Relaxed point defects in W3O8Zn3 (P63mc)

Each is one defect in a periodic cell, named by the atoms that it adds and removes. Nearby atoms may have rearranged, and its site needn't be the most stable one. Unless it was free, the lattice is the bulk crystal's, which may come from another functional.

O in place of one W atom (O97W35Zn36, charge +1, atomic moments summing to 0.9 μB), loosely relaxed in r2SCAN:
168
Lattice="8.6333 4.9844 0 0 9.9688 0 0 0 25.4891" pbc="T T T"
Zn 5.727 3.331 0.336
Zn 2.858 8.328 0.337
Zn 8.606 8.324 0.334
O 1.427 2.5 1.355
O 4.292 2.486 1.402
O 2.854 5.005 1.449
O 5.744 5.04 1.361
O 8.604 4.997 1.447
O 1.389 7.46 1.363
O 4.306 7.53 1.393
O 7.166 7.516 1.424
O 2.873 9.99 1.407
O 8.588 9.973 1.425
O 7.148 12.444 1.383
O 5.734 9.981 1.509
W 1.587 0.954 2.565
W 2.846 3.136 2.567
W 1.226 5.931 2.577
W 4.474 5.949 2.555
W 6.988 5.943 2.576
W 5.732 8.131 2.619
W 4.11 10.922 2.612
W 7.336 10.911 2.616
W 8.596 13.09 2.553
O 4.22 4.239 3.625
O 1.317 9.181 3.626
O 1.514 4.223 3.717
O 7.258 4.222 3.706
O 8.611 6.546 3.715
O 2.852 6.556 3.712
O 4.398 9.224 3.79
O 7.068 9.212 3.784
O 5.722 11.535 3.766
O 2.827 1.693 4.017
O 5.725 6.64 4.024
O 8.62 11.663 4.02
Zn 0.005 3.32 4.636
Zn 5.671 3.359 4.59
Zn 2.806 8.363 4.585
Zn 2.884 5.096 5.241
Zn 8.546 14.897 5.23
Zn 5.753 9.971 5.433
O 3.478 3.462 6.113
O 1.617 10.217 6.12
O 1.432 5.765 6.423
O 4.417 5.831 6.403
O 0.016 8.224 6.378
O 5.9 3.418 6.531
O 7.279 5.867 6.456
O 2.888 8.148 6.528
O 7.203 10.828 6.505
O 5.694 8.265 6.594
O 8.499 8.369 6.568
O 4.269 10.829 6.624
O 2.17 2.083 7.497
W 4.023 2.607 7.569
W 5.841 5.226 7.615
W 1.262 7.315 7.608
W 4.411 7.378 7.612
W 2.627 10.19 7.576
W 7.351 12.403 7.59
W 0.131 5.048 7.739
W 7.333 7.354 7.788
O 4.343 4.176 8.617
O 1.431 9.133 8.632
O 4.104 9.062 8.574
O 5.742 11.842 8.563
O 7.152 4.162 8.674
O 2.884 6.674 8.659
O 7.204 9.145 8.687
O 1.329 4.331 8.871
O 8.454 6.621 8.922
O 5.741 6.885 9.067
O 3.431 11.333 9.143
O 8.519 11.62 9.092
Zn 5.57 10.077 9.454
Zn 2.872 5.011 9.856
Zn 8.579 14.842 9.894
Zn 5.785 7.472 10.916
Zn 8.126 11.253 10.912
Zn 3.556 11.244 10.967
Zn 5.699 9.945 12.155
Zn 2.935 4.959 12.267
Zn 0.002 9.897 12.289
Zn 0.006 6.592 13.125
Zn 5.796 6.654 13.096
Zn 2.917 11.6 13.124
O 1.456 2.473 14.109
O 0.045 4.931 14.138
O 5.781 4.961 14.104
O 4.315 7.448 14.125
O 7.254 7.45 14.135
O 1.466 7.457 14.112
O 2.882 9.924 14.141
O 4.352 12.468 14.139
O 7.209 12.467 14.127
O 2.905 4.96 14.222
O 0.027 9.945 14.231
O 5.778 9.947 14.174
W 0.039 1.841 15.341
W 1.298 4.016 15.34
W 4.524 4.046 15.338
W 2.892 6.825 15.333
W 1.632 9.002 15.344
W 4.16 9.006 15.319
W 7.4 9.009 15.327
W 5.783 11.82 15.319
W 7.037 14.012 15.335
O 2.914 3.402 16.447
O 4.247 5.751 16.447
O 0.013 8.388 16.449
O 5.78 8.391 16.426
O 4.442 10.72 16.439
O 7.129 10.726 16.424
O 1.551 5.734 16.457
O 7.311 5.749 16.457
O 1.382 10.719 16.451
O 0.03 3.298 16.768
O 2.906 8.277 16.764
O 5.784 13.274 16.762
Zn 0.009 6.624 17.351
Zn 5.77 6.64 17.353
Zn 2.914 11.604 17.352
Zn 2.878 4.982 18.125
Zn 0 9.967 18.125
Zn 5.756 9.967 18.112
O 4.356 4.128 19.136
O 2.889 6.684 19.149
O 1.48 9.116 19.136
O 4.29 9.112 19.149
O 7.23 9.116 19.137
O 5.764 11.665 19.148
O 0.007 1.698 19.152
O 1.409 4.126 19.15
O 7.165 14.094 19.151
O 5.756 6.646 19.281
O 2.878 11.629 19.281
O 8.632 11.627 19.279
W 1.283 2.582 20.396
W 0.001 4.795 20.372
W 5.759 4.795 20.371
W 1.605 7.568 20.369
W 4.162 7.567 20.396
W 7.358 7.568 20.373
W 2.882 9.781 20.373
W 4.481 12.55 20.372
W 7.038 12.547 20.395
O 2.887 3.266 21.425
O 1.392 5.841 21.419
O 4.368 5.834 21.419
O 7.147 5.842 21.424
O 0.009 8.251 21.417
O 5.765 8.251 21.43
O 1.493 10.819 21.425
O 4.271 10.825 21.427
O 7.248 10.818 21.429
O 5.735 3.334 21.857
O 2.855 8.317 21.858
O 8.612 8.319 21.859
Zn 2.863 4.993 22.429
Zn 8.619 4.991 22.428
Zn 5.741 9.977 22.442
Zn 5.2 3.64 23.632
Zn 2.325 8.628 23.633
Zn 8.079 8.626 23.633
Zn 3.01 4.91 24.918
Zn 0.13 9.894 24.917
Zn 5.881 9.897 24.959

O in place of one W atom (O97W35Zn36, charge -1, atomic moments summing to 0.9 μB), loosely relaxed in r2SCAN:
168
Lattice="8.6333 4.9844 0 0 9.9688 0 0 0 25.4891" pbc="T T T"
Zn 5.719 3.332 0.395
Zn 2.844 8.328 0.388
Zn 8.529 8.367 0.508
O 3.822 3.075 0.852
O 2.128 10.102 0.855
O 5.66 5.037 1.397
O 1.343 7.532 1.398
O 4.253 7.584 1.443
O 7.074 12.462 1.448
O 7.121 7.44 1.458
O 5.931 9.866 1.464
O 8.628 10.051 1.454
O 1.286 2.579 1.647
O 8.484 5.023 1.566
O 2.771 5.095 1.563
O 3.477 11.287 2.357
W 2.959 3.186 2.532
W 1.598 10.799 2.532
W 6.918 5.911 2.595
W 1.219 6.004 2.595
W 4.42 6.01 2.596
W 8.521 13.106 2.601
W 5.665 8.218 2.682
W 7.234 10.922 2.683
O 4.238 4.127 3.603
O 1.426 9.221 3.606
O 1.592 4.354 3.7
O 8.535 6.411 3.701
O 7.203 9.132 3.668
O 7.23 4.209 3.779
O 2.851 6.585 3.783
O 4.487 9.097 3.867
O 5.877 11.501 3.868
O 2.168 2.071 3.976
O 5.721 6.667 4.05
O 8.599 11.653 4.052
Zn 0.158 3.231 4.519
Zn 2.924 8.345 4.652
Zn 5.746 13.23 4.65
Zn 5.583 10.07 5.304
Zn 2.716 5.084 5.377
Zn 8.468 5.075 5.377
O 1.327 0.921 6.429
O 2.744 3.376 6.429
O 1.269 5.92 6.423
O 4.205 5.917 6.431
O 7.02 5.91 6.422
O 5.613 8.369 6.446
O 4.133 10.906 6.413
O 7.07 10.892 6.447
O 8.489 13.339 6.433
O 8.523 8.371 6.518
O 5.62 3.403 6.572
O 2.741 8.385 6.573
W 4.015 2.476 7.647
W 5.617 5.256 7.648
W 1.134 7.461 7.649
W 6.898 7.466 7.628
W 2.741 10.239 7.647
W 8.494 10.231 7.629
W 1.457 2.482 7.663
W 4.343 7.469 7.677
W 7.214 12.443 7.677
O 1.255 4.207 8.695
O 4.235 4.204 8.699
O 7.005 4.214 8.71
O 2.731 6.78 8.709
O 8.495 6.778 8.695
O 1.356 9.184 8.7
O 4.13 9.2 8.713
O 7.127 9.177 8.699
O 5.608 11.761 8.714
O 2.762 1.729 9.134
O 5.655 6.719 9.131
O 8.519 11.68 9.131
Zn 2.768 5.044 9.705
Zn 8.526 5.049 9.705
Zn 5.662 10.023 9.706
Zn 0.484 6.364 10.881
Zn 6.243 6.367 10.88
Zn 3.364 11.351 10.88
Zn 2.713 5.073 12.198
Zn 8.462 5.084 12.202
Zn 5.586 10.066 12.201
Zn 0.046 6.622 13.096
Zn 5.8 6.621 13.095
Zn 2.924 11.605 13.096
O 1.479 2.469 14.114
O 0.052 4.938 14.124
O 5.809 4.938 14.123
O 1.508 7.457 14.123
O 4.357 7.455 14.112
O 7.262 7.457 14.123
O 2.93 9.923 14.125
O 4.385 12.441 14.124
O 7.234 12.44 14.111
O 2.921 4.959 14.2
O 0.042 9.946 14.202
O 5.799 9.946 14.201
W 0.052 1.836 15.325
W 1.314 4.023 15.324
W 4.549 4.022 15.321
W 2.931 6.82 15.325
W 1.671 9.004 15.322
W 4.193 9.007 15.325
W 7.426 9.006 15.321
W 5.809 11.805 15.325
W 7.071 13.991 15.325
O 2.934 3.399 16.441
O 1.582 5.733 16.428
O 4.284 5.733 16.438
O 7.337 5.734 16.43
O 0.055 8.378 16.438
O 5.813 8.381 16.44
O 1.401 10.716 16.441
O 4.46 10.719 16.427
O 7.161 10.715 16.44
O 0.051 3.295 16.757
O 2.93 8.278 16.757
O 5.809 13.263 16.757
Zn 0.061 6.611 17.347
Zn 5.816 6.612 17.348
Zn 2.938 11.596 17.337
Zn 2.993 4.912 18.12
Zn 0.122 9.909 18.121
Zn 5.885 9.895 18.122
O 0.126 1.639 19.134
O 1.524 4.06 19.134
O 4.489 4.063 19.115
O 3.015 6.611 19.124
O 1.606 9.04 19.115
O 4.417 9.028 19.118
O 7.359 9.046 19.15
O 5.904 11.601 19.116
O 7.296 14.026 19.124
O 0.13 6.568 19.27
O 5.89 6.577 19.271
O 3.005 11.559 19.255
W 3.015 9.707 20.346
W 4.615 12.477 20.344
W 1.414 2.51 20.376
W 0.132 4.727 20.384
W 5.891 4.725 20.358
W 1.735 7.493 20.356
W 4.295 7.488 20.376
W 7.486 7.496 20.384
W 7.176 12.478 20.374
O 3.02 3.193 21.378
O 1.54 5.766 21.413
O 4.487 5.754 21.403
O 7.29 5.757 21.414
O 0.141 8.195 21.402
O 5.885 8.184 21.417
O 1.625 10.747 21.379
O 4.418 10.745 21.373
O 7.369 10.753 21.418
O 3.008 8.239 21.82
O 5.883 13.215 21.817
O 0.137 3.247 21.863
Zn 3.009 4.876 22.499
Zn 0.162 9.916 22.498
Zn 5.875 9.902 22.5
Zn 5.628 3.476 23.636
Zn 2.624 8.312 23.631
Zn 8.593 8.328 23.72
Zn 3.177 4.405 24.948
Zn 0.649 10 24.95
Zn 5.927 9.875 25.003
